Relaxed point defects in CuAlO2 (Pna21)

Each is one defect in a periodic cell, named by the atoms that it adds and removes. Nearby atoms may have rearranged, and its site needn't be the most stable one. Unless it was free, the lattice is the bulk crystal's, which may come from another functional.

Cu in place of one Al atom (Al15Cu17O32, charge -1, atomic moments summing to 1 μB), relaxed in r2SCAN:
64
Lattice="-5.2222 -6.3812 5.2726 5.2222 -6.3812 5.2726 -5.2222 6.3812 5.2726" pbc="T T T"
O 0.456 -2.229 2.236
O -2.131 -0.931 2.192
Al -0.436 -0.748 2.684
O -2.839 -2.639 4.318
O -0.322 -0.577 4.429
O -2.919 -5.499 4.775
O 2.158 -5.429 4.822
O -0.442 -4.107 4.822
O -3.113 0.954 4.787
Al 0.445 -5.593 5.223
Al -2.176 -3.994 5.237
Al 3.079 -3.97 5.244
Al -4.819 0.815 5.212
Al -2.189 2.401 5.243
Cu -4.969 -2.222 5.322
Cu 0.369 -2.2 5.355
Cu -2.396 -1.01 5.353
Cu -4.861 -5.908 5.455
Cu -4.946 4.294 5.524
O -5.021 0.6 6.94
O 0.238 -5.8 6.958
O 2.876 -3.768 6.985
O -2.35 -3.726 6.973
O -2.468 2.603 6.953
O -4.86 -5.697 7.341
O 0.498 -8.592 7.409
O -2.131 -7.364 7.44
O 0.491 -2.306 7.374
O -4.764 -2.201 7.407
O -2.186 -0.944 7.37
Al -0.435 -7.167 7.85
Al -0.465 -0.87 7.754
Al -3.044 -8.801 7.886
Al 2.175 -8.787 7.861
Al -3.073 -2.396 7.873
Al -5.668 -0.748 7.863
Cu -2.904 -5.384 8.018
Cu 2.249 -5.357 8.037
Cu -5.541 -4.005 8.027
Cu -0.368 -4.224 8.051
Cu -2.83 1.02 8.077
Cu -8.028 1.089 8.121
Cu -5.509 2.149 8.085
O -0.385 -0.818 9.474
O -2.884 -9.012 9.625
O -0.26 -6.927 9.592
O -8.076 -2.638 9.603
O -2.92 -2.597 9.614
O -5.398 -0.57 9.582
O -0.453 -10.406 10.103
O -3.095 -5.432 10.093
O -5.712 -4.137 10.103
O -0.492 -4.089 10.072
Al -4.801 -5.589 10.515
Al -2.208 -3.945 10.48
Cu -7.745 -0.949 10.611
Cu -2.344 -7.378 10.666
Cu -4.857 -2.162 10.672
Cu -1.93 -0.82 10.721
O -4.995 -5.834 12.241
O -2.372 -3.747 12.218
O -2.144 -7.333 12.704
Al -3.044 -8.795 13.142
Cu -5.358 -4.535 13.598

Al in place of one O atom (Al17Cu16O31, charge +1), relaxed in r2SCAN:
64
Lattice="-5.2222 -6.3812 5.2726 5.2222 -6.3812 5.2726 -5.2222 6.3812 5.2726" pbc="T T T"
O 0.382 -2.124 2.271
O -2.235 -0.608 2.333
Al -0.431 -0.575 2.724
O -2.745 -2.615 4.273
O -0.244 -0.568 4.477
O -3.038 -5.438 4.596
O -0.407 -4.319 4.634
Al 0.394 -5.794 5.144
Al -2.097 -4.027 5.065
O -3.022 0.929 5.091
Al 3.157 -3.942 5.201
Al -4.677 -5.58 5.256
O 2.164 -5.457 5.296
Cu 0.368 -2.423 5.302
Cu -2.229 -1.004 5.317
Al -2.106 2.433 5.32
Cu -4.623 -2.238 5.419
Al -4.696 0.562 5.564
Cu -4.948 4.528 5.628
O -2.24 -3.917 6.831
O 0.349 -6.13 6.884
O 3.149 -3.922 7.011
O -2.396 2.709 7.052
O 0.759 -1.924 7.216
Al 2.012 -5.419 7.3
Cu -0.345 -3.844 7.296
O -4.729 0.358 7.303
O -7.113 -1.232 7.374
O -1.947 -1.028 7.383
O -2.164 -7.305 7.532
Cu -3.449 -5.739 7.513
O -4.551 -2.484 7.458
O 0.46 -8.66 7.567
Cu -5.36 -4.463 7.582
Cu -2.633 0.826 7.685
Al -2.817 -2.539 7.774
Al -0.263 -0.655 7.819
Cu -5.851 2.126 7.845
Al 2.193 -8.64 7.852
Al -3.126 -8.742 7.972
Al -0.472 -7.218 8.016
Al -5.488 -1.074 7.967
Cu 0.93 -4.22 9.065
O -2.514 -2.657 9.493
O -0.176 -0.525 9.586
O -2.897 -9.041 9.68
O -0.207 -7.004 9.744
O -8.004 -2.604 9.66
O -5.48 -0.835 9.69
O -3.036 -5.362 9.934
O -5.682 -4.132 9.999
O -0.384 -10.521 10.051
Cu -2.453 -0.866 10.095
Al -4.722 -5.526 10.474
Al -2.05 -3.993 10.51
O -0.322 -4.27 10.574
Cu -7.648 -0.883 10.662
Cu -4.93 -2.431 10.832
Cu -2.291 -6.852 10.931
O -4.835 -5.631 12.242
O -2.353 -3.564 12.192
Cu -2.821 -5.574 13.056
Al -2.96 -8.938 13.15
Cu -5.716 -4.163 13.302

Al in place of one O atom (Al17Cu16O31, charge +3), loosely relaxed in r2SCAN:
64
Lattice="-5.2222 -6.3812 5.2726 5.2222 -6.3812 5.2726 -5.2222 6.3812 5.2726" pbc="T T T"
O 0.51 -2.154 2.184
Al -0.515 -0.755 2.625
O -2.884 -2.64 4.394
O -0.389 -0.55 4.366
O -0.475 -4.163 4.839
O 2.16 -5.478 4.871
O -3.101 0.997 4.868
O -3.098 -5.386 4.963
Al -4.817 -5.496 5.222
Al 0.443 -5.635 5.252
Al -2.166 -3.958 5.326
Al 3.027 -3.995 5.316
Cu 0.117 -2.237 5.307
Al -4.749 0.66 5.286
Cu -2.291 -1.013 5.438
Al -2.172 2.422 5.368
Cu -4.726 -2.237 5.459
Cu -4.772 4.459 5.508
O 0.268 -5.87 7.001
O -5.129 -5.773 6.953
O -5.022 0.552 7.004
O 2.902 -3.79 7.07
O -2.297 -3.745 7.098
O -2.334 2.718 7.093
O 0.532 -8.795 7.402
O 3.018 -7.347 7.448
O -4.724 -2.245 7.458
O 0.485 -2.198 7.462
O -2.131 -0.882 7.459
O -7.384 -1.049 7.567
Al -0.305 -7.329 7.778
Cu -0.18 -4.047 7.766
Al -0.421 -0.708 7.84
Al 2.205 -8.849 7.932
O -2.089 -7.209 7.855
Cu -3.514 -5.09 7.897
Al -3.022 -2.343 7.918
Al -5.654 -0.821 7.912
Al -3.046 -8.733 8.017
Cu 2.093 -5.426 8.116
Cu -5.752 -4.078 8.127
Cu -2.884 1.03 8.076
Cu -5.427 2.146 8.102
Al -1.967 -6.086 9.391
O -0.279 -7.008 9.567
O -0.243 -0.501 9.591
O -2.871 -2.532 9.666
O -5.5 -0.603 9.652
O -2.982 -9.026 9.763
O -8.18 -2.617 9.78
O -0.871 -4.652 9.893
O -0.511 -10.435 10.07
O -5.708 -4.112 10.125
Cu -7.666 -0.795 10.273
Al -4.754 -5.587 10.412
Cu -4.89 -2.203 10.649
Al -1.703 -3.321 10.674
Cu -2.048 -0.861 10.704
Cu -2.919 -7.492 10.964
O -4.938 -5.758 12.19
O -2.186 -3.737 12.3
Cu -2.808 -5.573 12.455
Al -3.087 -8.899 13.291
Cu -5.623 -4.269 13.346

Al in place of one O atom (Al17Cu16O31, charge -1), loosely relaxed in r2SCAN:
64
Lattice="-5.2222 -6.3812 5.2726 5.2222 -6.3812 5.2726 -5.2222 6.3812 5.2726" pbc="T T T"
O 0.336 -2.227 2.27
Al -0.71 -0.864 2.745
O -2.959 -2.784 4.437
O -0.392 -0.727 4.489
O 2.176 -5.361 4.713
O -3.018 -5.539 4.837
O -0.442 -4.155 4.829
O -3.189 0.947 4.847
Al 3.182 -3.931 4.935
Al -4.775 -5.658 5.173
Cu -2.474 -0.916 5.164
Al 0.523 -5.572 5.253
Al -2.136 -4.073 5.303
Cu 0.633 -2.322 5.326
Al -4.888 0.846 5.278
Al -2.198 2.345 5.273
Cu -4.773 -2.135 5.36
Cu -5.058 4.339 5.607
Cu 3.399 -6.469 5.955
O 0.335 -5.859 7.002
O -2.207 -3.83 7.035
O -4.976 0.721 7.022
O -2.632 2.632 6.963
O -4.553 -2.015 7.35
O -2.243 -7.205 7.402
Al -6.102 -4.748 7.387
O 0.699 -2.447 7.378
O -1.925 -1.046 7.438
O 0.284 -8.672 7.509
O -7.233 -0.918 7.461
O 2.894 -7.725 7.567
Cu -3.747 -5.417 7.589
Cu -2.616 0.782 7.632
Al -3.147 -8.692 7.795
Al -2.918 -2.433 7.839
Al -0.22 -1.009 7.831
Al -0.53 -7.134 7.892
Al -5.55 -0.68 7.893
Al 1.949 -9.1 7.956
Cu 2.232 -5.701 8.041
Cu -0.254 -4.177 8.055
Cu -5.854 2.244 8.051
Cu -4.83 -3.683 8.915
O -2.815 -8.93 9.49
O -7.849 -2.697 9.511
O -0.035 -0.723 9.528
O -0.338 -6.89 9.626
O -3.033 -2.728 9.57
O -5.369 -0.545 9.637
O -0.353 -10.563 9.755
O -3.115 -5.528 9.971
O -0.556 -4.081 10.082
Al -2.283 -4.04 10.443
Al -4.76 -5.779 10.55
Cu -2.248 -7.26 10.676
O -5.691 -4.268 10.73
Cu -7.61 -1.119 10.652
Cu -5.095 -2.084 10.78
O -1.92 -9.843 11.905
O -2.517 -3.92 12.182
O -4.665 -6.092 12.272
Cu -5.548 -4.364 13.033
Al -2.807 -8.838 13.059
Cu -2.918 -5.483 13.37

Al in place of one O atom (Al17Cu16O31, charge -3), loosely relaxed in r2SCAN:
64
Lattice="-5.2222 -6.3812 5.2726 5.2222 -6.3812 5.2726 -5.2222 6.3812 5.2726" pbc="T T T"
O 0.569 -2.068 2.23
O -2.057 -0.881 2.242
Al -0.346 -0.62 2.658
O 2.147 -2.921 4.397
O -2.863 -2.587 4.374
O -0.468 -0.477 4.415
O -3.133 -5.326 4.797
O 2.16 -5.571 4.931
O -0.463 -4.201 4.85
O -3.084 0.987 4.904
Al -4.844 -5.504 5.082
Al -2.148 -3.922 5.205
Al 0.438 -5.644 5.317
Al 3.011 -4.091 5.336
Al -4.802 0.8 5.291
Cu -4.963 -2.265 5.432
Cu 0.447 -2.097 5.385
Cu -2.177 -0.912 5.417
Al -2.28 2.467 5.374
Cu -4.812 4.362 5.42
Cu -2.447 -6.836 5.754
O -5.277 -5.67 6.777
O -2.355 -3.57 6.892
O -5.016 0.495 7.036
O 0.319 -5.807 7.058
O 2.812 -3.754 7.065
O -2.463 2.481 7.118
O -1.823 -7.77 7.256
O 0.663 -8.635 7.41
O 0.457 -2.175 7.439
O -4.745 -2.241 7.52
O -2.185 -0.859 7.465
Cu -3.536 -5.222 7.714
O -7.368 -1.04 7.685
Al -0.463 -0.731 7.796
Al 2.321 -8.747 7.927
Al -0.295 -7.225 7.918
Al -3.03 -2.332 7.902
Al -3.009 -8.839 7.981
Al -5.678 -0.814 8.015
Cu -5.768 -4.084 8.103
Cu -3.26 0.896 8.134
Cu -5.48 2.31 8.071
Cu 2.258 -5.463 8.151
Cu -1.144 -4.734 8.179
Al -2.553 -6.032 9.55
O -0.262 -0.489 9.515
O 0.185 -7.044 9.597
O -2.719 -2.489 9.63
O -5.452 -0.63 9.74
O -8.193 -2.582 9.766
O -0.56 -10.45 9.983
O -5.821 -4.002 10.143
O -0.205 -3.941 10.299
Al -4.853 -5.462 10.436
Al -1.949 -3.798 10.581
Cu -4.561 -2.357 10.643
Cu -2.112 -0.992 10.792
Cu -2.192 -7.771 10.862
Cu -2.894 -5.683 11.865
O -5.088 -5.703 12.221
O -2.078 -3.652 12.371
Cu -5.586 -3.988 13.152
Al -3.146 -8.821 13.311

Al in place of one Cu atom (Al17Cu15O32, charge +2), loosely relaxed in r2SCAN:
64
Lattice="-5.2222 -6.3812 5.2726 5.2222 -6.3812 5.2726 -5.2222 6.3812 5.2726" pbc="T T T"
O 0.455 -2.268 2.173
O -2.171 -0.976 2.2
Al -0.475 -0.832 2.629
O -2.892 -2.734 4.294
O -0.226 -0.571 4.337
O 2.13 -5.454 4.802
O -0.471 -4.145 4.838
O -3.075 0.914 4.867
O -3.038 -5.478 5.185
Al 3.047 -3.998 5.198
Al -4.789 -5.628 5.272
Al 0.433 -5.62 5.262
Al -2.15 -3.967 5.307
Al -4.789 0.794 5.283
Al -2.184 2.395 5.275
Cu -4.804 -2.249 5.4
Cu 0.275 -2.186 5.372
Cu -2.336 -1.15 5.381
Cu -4.98 4.266 5.432
O 0.195 -5.793 7.005
O 2.872 -3.803 6.951
O -4.913 0.56 7.025
O -2.323 2.721 6.999
O -4.805 -5.827 7.115
O -2.451 -3.928 7.137
O -2.081 -0.93 7.35
O -4.711 -2.273 7.438
O 0.484 -2.239 7.408
O 0.379 -8.621 7.488
O -7.306 -1.036 7.463
O -2.251 -7.108 7.636
Al -3.11 -5.518 7.733
Al 2.102 -8.839 7.83
Al -0.382 -0.734 7.816
Al -3.065 -8.736 7.909
Al -0.456 -7.134 7.927
Al -3.005 -2.35 7.857
Al -5.585 -0.811 7.905
Cu -2.877 1.026 8.035
Cu 2.289 -5.397 8.123
Cu -0.09 -4.163 8.088
Cu -5.92 -3.984 8.104
Cu -5.415 2.141 8.102
O -3.209 -5.21 9.542
O -2.846 -8.979 9.637
O -8.121 -2.67 9.621
O -2.794 -2.479 9.574
O -5.474 -0.592 9.638
O -0.21 -0.546 9.566
O -0.283 -6.942 9.671
O -0.452 -10.552 10.111
O -5.706 -4.099 10.079
O -0.487 -4.143 10.084
Cu -7.738 -0.916 10.231
Al -4.774 -5.554 10.423
Al -2.207 -3.91 10.368
Cu -2.021 -7.468 10.723
Cu -4.975 -2.148 10.743
Cu -2.291 -0.975 10.742
O -2.572 -3.799 12.094
O -4.876 -5.782 12.173
Cu -2.642 -5.599 12.648
Al -3.064 -8.857 13.148
Cu -5.65 -4.252 13.314
